Relaxed structures from a DFT study of an N dangling bond (backed by three Ga) near the interface of Al2O3 on GaN(0001)

They can include metastable forms and reference structures, such as a clean host or a free molecule. Learned potentials proposed many of the starting structures, and made any amorphous part.

A reaction's end (Al52Ga75H5N75O79, net moment 1 μB), relaxed in HSE06:
286
Lattice="11.4785 0 0 -0.4415 11.47 0 -0.3313 -0.3754 23.6772" pbc="T T T"
N 7.852 5.5 0.045
N 0.792 10.079 0.033
N 8.73 2.461 0.116
N 2.519 4.006 0.069
N 10.944 4.791 0.131
N 6.537 0.173 0.237
N 4.74 6.268 0.176
N 6.955 8.556 0.154
N 3.899 9.363 0.187
N 1.677 7.057 0.259
N 10.035 7.836 0.294
N 9.15 10.891 0.277
N 0.332 1.693 0.451
Ga 5.157 1.483 0.672
Ga 2.18 2.201 0.709
Ga 7.341 3.742 0.676
Ga 2.541 10.626 0.741
Ga 10.443 3.032 0.791
Ga 4.303 4.471 0.751
Ga 1.219 5.238 0.805
Ga 9.564 6.011 0.808
Ga 6.548 6.753 0.775
Ga 3.473 7.574 0.823
Ga 0.336 8.35 0.837
Ga 5.661 9.829 0.829
Ga 10.956 11.306 0.81
Ga 8.298 0.732 0.855
Ga 8.674 9.088 0.885
N 5.181 1.442 2.664
N 2.121 2.206 2.691
N 10.485 2.983 2.746
N 7.387 3.731 2.677
N 4.3 4.493 2.714
N 1.222 5.262 2.747
N 6.524 6.789 2.734
N 2.535 10.623 2.708
N 8.284 0.693 2.781
N 9.605 6.019 2.757
N 3.431 7.564 2.759
N 0.348 8.328 2.771
N 8.715 9.093 2.808
N 5.642 9.856 2.765
N 10.945 11.36 2.759
Ga 3.432 0.933 3.349
Ga 5.631 3.217 3.333
Ga 6.503 0.186 3.369
Ga 0.348 1.697 3.352
Ga 8.712 2.486 3.381
Ga 2.545 3.981 3.37
Ga 10.935 4.758 3.397
Ga 7.833 5.5 3.364
Ga 4.757 6.274 3.36
Ga 1.667 7.043 3.396
Ga 10.051 7.806 3.393
Ga 6.949 8.569 3.408
Ga 3.864 9.358 3.374
Ga 0.794 10.107 3.409
Ga 9.169 10.883 3.408
N 6.513 0.181 5.318
N 3.42 0.933 5.307
N 0.342 1.691 5.315
N 8.731 2.469 5.335
N 5.637 3.223 5.295
N 2.535 3.984 5.326
N 10.937 4.751 5.348
N 7.842 5.515 5.315
N 4.754 6.288 5.313
N 1.659 7.04 5.343
N 10.056 7.807 5.343
N 6.961 8.586 5.349
N 3.862 9.355 5.324
N 0.78 10.102 5.35
N 9.177 10.88 5.353
Ga 4.311 4.498 5.929
Ga 11.386 -0.085 5.992
Ga 8.281 0.68 5.968
Ga 5.182 1.447 5.95
Ga 2.098 2.198 5.973
Ga 10.504 2.961 5.978
Ga 7.399 3.737 5.957
Ga 1.22 5.26 5.992
Ga 9.604 6.023 5.97
Ga 6.525 6.794 5.953
Ga 3.427 7.565 5.952
Ga 0.339 8.318 5.99
Ga 8.739 9.09 5.978
Ga 5.629 9.869 5.96
Ga 2.54 10.626 5.977
N -0.08 -0.098 7.947
N 8.288 0.669 7.919
N 5.171 1.45 7.896
N 2.091 2.197 7.934
N 10.514 2.95 7.938
N 7.407 3.739 7.906
N 4.31 4.51 7.872
N 9.601 6.019 7.919
N 6.536 6.813 7.897
N 3.422 7.571 7.901
N 0.342 8.309 7.942
N 8.759 9.089 7.927
N 5.628 9.882 7.906
N 2.528 10.626 7.923
N 1.212 5.258 7.961
Ga 8.734 2.453 8.54
Ga 5.629 3.232 8.507
Ga 2.567 3.977 8.539
Ga 4.764 6.299 8.489
Ga 6.972 8.617 8.517
Ga 3.86 9.362 8.537
Ga 6.506 0.203 8.558
Ga 3.418 0.928 8.579
Ga 0.342 1.667 8.625
Ga 10.899 4.746 8.579
Ga 7.837 5.528 8.56
Ga 1.673 7.054 8.575
Ga 10.06 7.786 8.585
Ga 0.785 10.081 8.612
Ga 9.19 10.878 8.579
N 5.626 3.252 10.434
N 4.779 6.319 10.412
N 6.983 8.671 10.448
N 6.481 0.254 10.505
N 3.395 0.922 10.533
N 8.739 2.458 10.476
N 2.597 3.976 10.498
N 7.809 5.534 10.522
N 10.064 7.753 10.537
N 3.85 9.376 10.475
N 9.214 10.886 10.526
N 0.338 1.633 10.62
N 10.872 4.744 10.553
N 1.696 7.027 10.558
N 0.797 10.015 10.575
Ga 7.388 3.718 11.048
Ga 1.22 5.214 11.002
Ga 10.473 2.929 11.143
Ga 4.373 4.557 11.069
Ga 6.508 6.874 11.07
Ga 3.488 7.589 11.08
Ga 8.77 9.11 11.09
Ga 5.625 9.928 11.063
Ga 8.278 0.675 11.17
Ga 5.136 1.522 11.169
Ga 2.117 2.211 11.183
Ga 0.335 8.232 11.249
Ga 2.534 10.608 11.204
Ga 9.531 6.022 11.272
Ga -0.512 11.267 11.297
H 8.319 0.637 12.709
O 1.095 5.022 12.832
O 6.585 7.399 12.833
O 4.764 1.945 12.949
O 7.315 3.359 12.869
O 4.775 4.779 12.915
O 3.894 7.521 12.879
O 9.078 8.964 12.918
O 5.319 10.018 12.875
O 1.845 2.446 13.018
O 10.405 3.004 13.082
O 9.036 6.141 13.135
O -0.246 10.702 13.095
O 2.549 10.821 13.085
O 0.224 7.84 13.151
Al 5.608 3.305 13.745
Al 8.144 7.679 13.661
Al 0.534 3.574 13.781
Al 5.297 8.409 13.801
Al 8.73 2.91 13.886
Al 4.051 6.085 13.9
Al 0.846 6.374 13.933
Al 4.149 10.922 13.952
Al 10.572 9.196 14.069
Al 1.133 11.1 14.311
Al 2.886 2.369 14.474
O 2.448 6.19 14.735
O 8.678 1.34 14.753
O -0.272 5.244 14.84
O 6.971 8.636 14.843
Al 9.351 5.75 14.913
O 5.564 0.479 15.005
O 4.139 3.573 14.991
O 4.262 9.442 14.974
O 5.086 6.878 15.058
O 9.635 7.638 15.1
O 3.095 0.715 15.186
O 0.455 0.755 15.201
O 6.671 2.981 15.218
O 8.969 4.041 15.17
O 0.704 9.575 15.222
O 9.454 10.262 15.211
O 1.398 3.115 15.324
Al 10.175 0.516 15.372
Al 7.048 1.181 15.586
O 7.532 5.96 15.67
Al 7.973 9.653 15.923
Al 6.505 7.342 16.118
Al 7.462 4.235 16.278
Al 4.53 0.844 16.494
Al 2.46 6.505 16.475
O 7.274 11.103 16.548
Al 0.666 2.002 16.629
Al -0.13 5.138 16.642
Al 4.338 3.951 16.717
Al 4.091 9.176 16.66
O 10.359 1.518 16.81
O 0.758 6.621 16.819
O 2.636 8.214 16.83
Al 0.963 8.978 16.865
O 9.745 5.85 16.958
Al 9.596 7.629 17.024
O 7.958 8.297 17.076
O 6.171 1.444 17.201
O 3.826 2.357 17.28
O 5.914 4.515 17.359
O 3.209 5.205 17.394
O 5.34 8.068 17.35
O 10.745 8.912 17.436
O 0.088 3.623 17.494
O 4.001 10.763 17.466
O 8.513 3.841 17.76
Al 9.55 2.471 18.015
Al 7.16 0.361 18.067
O 1.536 1.389 18.116
O 1.538 9.807 18.441
O 8.513 1.187 18.731
Al 9.051 5.376 18.692
Al 3.287 2.309 18.96
O 9.678 7.232 19.004
Al 5.071 7.684 19.059
Al 10.281 9.33 19.115
Al 1.555 -0.057 19.168
Al 5.882 4.639 19.184
O 5.926 10.799 19.252
O -0.621 11.046 19.318
Al 0.311 3.516 19.37
O 2.143 3.674 19.361
O 10.694 4.987 19.422
Al 2.926 5.321 19.369
O 4.642 6.016 19.395
O 1.653 6.637 19.433
O 3.745 8.817 19.426
O 8.693 10.133 19.369
Al 4.112 10.651 19.362
O 10.567 2.234 19.477
O 3.41 0.593 19.596
Al 1.942 8.439 19.645
Al 9.869 0.527 19.683
O 4.8 3.279 19.669
O 7.524 5.204 19.701
Al -0.22 6.679 19.822
O 6.49 8.103 19.941
Al 7.125 9.686 19.87
O 0.108 8.505 20.086
O 1.208 11.089 21.091
O 6.72 2.112 21.349
O 0.539 3.735 21.285
O 3.053 5.144 21.296
O 3.995 10.608 21.328
O 9.266 0.633 21.392
O 3.391 2.28 21.544
Al 5.224 2.953 21.547
O 5.796 4.78 21.536
O 2.044 8.59 21.474
O 8.956 3.865 21.589
Al 7.59 5.13 21.649
O 10.756 6.333 21.556
O 7.245 9.749 21.639
Al 3.18 0.441 21.661
O 8.006 6.919 21.731
O 4.829 7.638 21.747
O 10.025 9.265 21.747
H 0.427 1.026 21.787
Al 2.231 3.655 21.848
Al 0.486 9.548 21.761
Al 8.33 2.142 21.906
Al 10.591 4.545 21.93
Al 6.623 8.07 21.892
H 0.085 1.663 21.975
Al 4.474 5.898 21.994
Al 3.659 8.992 22.007
Al 9.606 7.537 22.147
Al 8.762 10.485 22.133
H 6.242 -0.238 22.896
H 1.348 6.711 22.918
N 3.089 0.508 23.644
N 5.248 2.867 23.654

A reaction's end (Al52Ga75H5N75O79, net moment 1 μB), relaxed in HSE06:
286
Lattice="11.4785 0 0 -0.4415 11.47 0 -0.3313 -0.3754 23.6772" pbc="T T T"
N 7.86 5.499 0.047
N 0.793 10.077 0.044
N 8.743 2.458 0.119
N 2.525 4.002 0.075
N 10.952 4.787 0.136
N 6.54 0.173 0.238
N 0.336 1.686 0.201
N 4.746 6.266 0.173
N 6.961 8.557 0.155
N 3.905 9.364 0.189
N 1.682 7.059 0.26
N 10.041 7.831 0.296
N 9.156 10.89 0.282
Ga 5.161 1.485 0.677
Ga 2.16 2.194 0.703
Ga 7.356 3.74 0.68
Ga 2.545 10.625 0.743
Ga 10.475 3.009 0.779
Ga 4.311 4.468 0.751
Ga 1.227 5.239 0.804
Ga 9.572 6.004 0.811
Ga 6.554 6.752 0.774
Ga 3.479 7.574 0.822
Ga 0.339 8.35 0.842
Ga 5.667 9.829 0.83
Ga 10.966 11.333 0.801
Ga 8.301 0.731 0.854
Ga 8.683 9.086 0.886
N 5.185 1.443 2.667
N 2.113 2.203 2.674
N 10.502 2.973 2.728
N 7.396 3.73 2.679
N 4.306 4.491 2.715
N 1.228 5.262 2.746
N 6.53 6.789 2.734
N 2.54 10.623 2.708
N 10.954 11.374 2.742
N 8.289 0.693 2.78
N 9.611 6.016 2.759
N 3.436 7.564 2.759
N 0.352 8.329 2.775
N 8.722 9.092 2.809
N 5.647 9.856 2.765
Ga 3.432 0.936 3.344
Ga 5.639 3.217 3.334
Ga 6.508 0.186 3.369
Ga 0.355 1.697 3.361
Ga 8.726 2.486 3.374
Ga 2.549 3.976 3.363
Ga 10.942 4.751 3.39
Ga 7.839 5.5 3.364
Ga 4.762 6.274 3.359
Ga 1.673 7.043 3.397
Ga 10.056 7.804 3.394
Ga 6.955 8.569 3.407
Ga 3.868 9.358 3.374
Ga 0.796 10.112 3.404
Ga 9.179 10.885 3.401
N 6.518 0.182 5.318
N 3.423 0.935 5.303
N 0.348 1.692 5.319
N 8.74 2.47 5.329
N 5.642 3.224 5.295
N 2.539 3.982 5.321
N 10.943 4.748 5.343
N 7.848 5.516 5.315
N 4.758 6.289 5.313
N 1.664 7.041 5.344
N 10.062 7.807 5.343
N 6.966 8.587 5.349
N 3.866 9.356 5.324
N 0.784 10.105 5.347
N 9.185 10.881 5.348
Ga 5.186 1.447 5.948
Ga 4.314 4.499 5.927
Ga 11.391 -0.085 5.993
Ga 8.288 0.681 5.963
Ga 2.104 2.2 5.975
Ga 10.509 2.962 5.979
Ga 7.405 3.737 5.953
Ga 1.225 5.259 5.989
Ga 9.61 6.023 5.968
Ga 6.529 6.795 5.952
Ga 3.432 7.566 5.953
Ga 0.344 8.32 5.988
Ga 8.745 9.091 5.976
Ga 5.634 9.869 5.959
Ga 2.544 10.628 5.975
N -0.074 -0.096 7.949
N 8.292 0.669 7.915
N 5.174 1.451 7.895
N 2.096 2.2 7.935
N 10.519 2.951 7.94
N 7.412 3.74 7.902
N 4.312 4.511 7.87
N 9.607 6.02 7.917
N 6.54 6.813 7.895
N 3.426 7.573 7.902
N 0.347 8.312 7.941
N 8.764 9.09 7.925
N 5.631 9.882 7.906
N 2.532 10.628 7.923
N 1.216 5.259 7.96
Ga 8.736 2.453 8.537
Ga 5.633 3.234 8.503
Ga 2.57 3.978 8.542
Ga 4.768 6.299 8.489
Ga 6.977 8.617 8.514
Ga 3.863 9.364 8.538
Ga 6.511 0.203 8.553
Ga 3.422 0.931 8.582
Ga 0.348 1.669 8.628
Ga 10.904 4.748 8.578
Ga 7.842 5.528 8.557
Ga 1.676 7.055 8.575
Ga 10.065 7.788 8.584
Ga 0.79 10.083 8.612
Ga 9.194 10.879 8.576
N 5.629 3.257 10.429
N 4.782 6.321 10.412
N 6.988 8.67 10.446
N 6.486 0.251 10.501
N 3.397 0.928 10.537
N 8.739 2.459 10.473
N 2.599 3.979 10.503
N 7.813 5.535 10.519
N 10.07 7.754 10.538
N 3.852 9.378 10.478
N 9.218 10.887 10.523
N 0.343 1.637 10.624
N 10.875 4.746 10.552
N 1.698 7.03 10.559
N 0.803 10.019 10.576
Ga 7.39 3.721 11.047
Ga 1.222 5.218 11.004
Ga 10.473 2.931 11.14
Ga 4.375 4.558 11.07
Ga 6.512 6.873 11.067
Ga 3.491 7.589 11.082
Ga 8.773 9.111 11.089
Ga 5.631 9.925 11.059
Ga 8.281 0.676 11.165
Ga 5.146 1.524 11.164
Ga 2.121 2.216 11.199
Ga 2.538 10.615 11.206
Ga 9.533 6.023 11.271
Ga 0.339 8.237 11.251
Ga -0.51 11.27 11.293
H 8.322 0.639 12.705
O 1.092 5.034 12.835
O 6.588 7.394 12.83
O 4.793 1.941 12.937
O 7.312 3.374 12.87
O 4.76 4.778 12.919
O 3.888 7.513 12.882
O 9.079 8.966 12.918
O 5.33 10 12.874
O 1.838 2.463 13.037
O 10.392 3.009 13.078
O 9.035 6.141 13.133
O -0.243 10.707 13.089
O 2.557 10.839 13.092
O 0.228 7.854 13.162
Al 5.598 3.308 13.742
Al 8.145 7.678 13.659
Al 0.509 3.591 13.784
Al 5.299 8.389 13.802
Al 8.72 2.909 13.882
Al 4.032 6.079 13.912
Al 0.836 6.38 13.94
Al 4.164 10.896 13.938
Al 10.573 9.207 14.065
Al 1.129 11.138 14.305
Al 2.84 2.4 14.52
O 8.652 1.337 14.747
O -0.291 5.239 14.83
O 2.431 6.202 14.754
O 6.971 8.626 14.847
Al 9.338 5.746 14.914
O 5.529 0.475 15.007
O 4.12 3.584 15
O 4.257 9.425 14.973
O 5.086 6.87 15.055
O 9.643 7.632 15.103
O 3.042 0.75 15.218
O 0.415 0.788 15.164
O 6.653 2.981 15.22
O 8.967 4.029 15.175
O 0.708 9.627 15.235
O 9.446 10.254 15.209
O 1.355 3.146 15.348
Al 10.144 0.51 15.361
Al 7.021 1.177 15.582
O 7.526 5.951 15.661
Al 7.968 9.643 15.93
Al 6.503 7.331 16.119
Al 7.459 4.228 16.283
Al 4.498 0.844 16.496
Al 2.424 6.495 16.502
O 7.258 11.095 16.543
Al 0.627 1.979 16.624
Al -0.159 5.077 16.633
Al 4.342 3.958 16.727
Al 4.072 9.162 16.66
O 10.329 1.458 16.828
O 2.59 8.219 16.84
O 0.746 6.514 16.883
Al 0.973 9.088 16.887
O 9.728 5.833 16.958
Al 9.615 7.617 17.023
O 7.968 8.285 17.078
O 6.151 1.435 17.197
O 3.82 2.366 17.293
O 5.328 8.059 17.349
O 5.918 4.519 17.367
O 3.226 5.215 17.41
O 10.764 8.908 17.441
O 0.004 3.565 17.505
O 3.976 10.756 17.461
O 8.503 3.826 17.765
Al 9.554 2.463 18.016
Al 7.148 0.36 18.064
O 1.512 1.379 18.088
O 1.546 9.849 18.473
O 8.497 1.181 18.743
Al 9.057 5.363 18.693
Al 3.303 2.325 18.98
O 9.692 7.226 18.999
Al 5.069 7.684 19.064
Al 10.276 9.315 19.122
Al 1.535 -0.016 19.197
Al 5.889 4.641 19.193
O 5.908 10.797 19.246
O -0.629 11.033 19.329
Al 0.305 3.482 19.384
O 2.135 3.677 19.357
O 10.702 4.971 19.434
Al 2.927 5.324 19.374
O 4.647 6.016 19.414
O 3.74 8.815 19.424
O 8.686 10.127 19.372
Al 4.09 10.652 19.357
O 10.544 2.219 19.498
O 1.666 6.643 19.454
O 3.389 0.604 19.606
Al 9.857 0.512 19.681
O 4.809 3.279 19.675
O 7.532 5.204 19.706
Al 1.938 8.445 19.652
Al -0.206 6.668 19.815
O 6.488 8.107 19.944
Al 7.112 9.694 19.872
O 0.109 8.501 20.089
H 1.011 1.518 20.823
O 1.177 11.113 21.145
O 0.534 3.69 21.311
O 3.052 5.136 21.3
O 3.98 10.615 21.323
O 9.319 0.636 21.415
O 6.737 2.104 21.354
O 5.804 4.778 21.54
O 2.04 8.613 21.477
O 3.427 2.287 21.561
Al 5.244 2.951 21.563
O 8.961 3.865 21.594
O 10.765 6.325 21.556
O 7.242 9.76 21.64
Al 3.176 0.453 21.677
Al 7.597 5.132 21.654
O 8.009 6.921 21.73
O 4.828 7.641 21.748
O 10.024 9.256 21.75
Al 0.474 9.547 21.778
Al 8.347 2.141 21.911
Al 2.239 3.642 21.857
Al 10.596 4.538 21.936
Al 6.625 8.073 21.893
Al 4.477 5.897 21.989
Al 3.659 8.998 22.01
Al 9.613 7.526 22.149
Al 8.766 10.479 22.14
H 6.245 -0.235 22.897
H -0.022 1.292 22.86
H 1.35 6.712 22.919
N 3.093 0.51 23.653
N 5.263 2.867 23.661
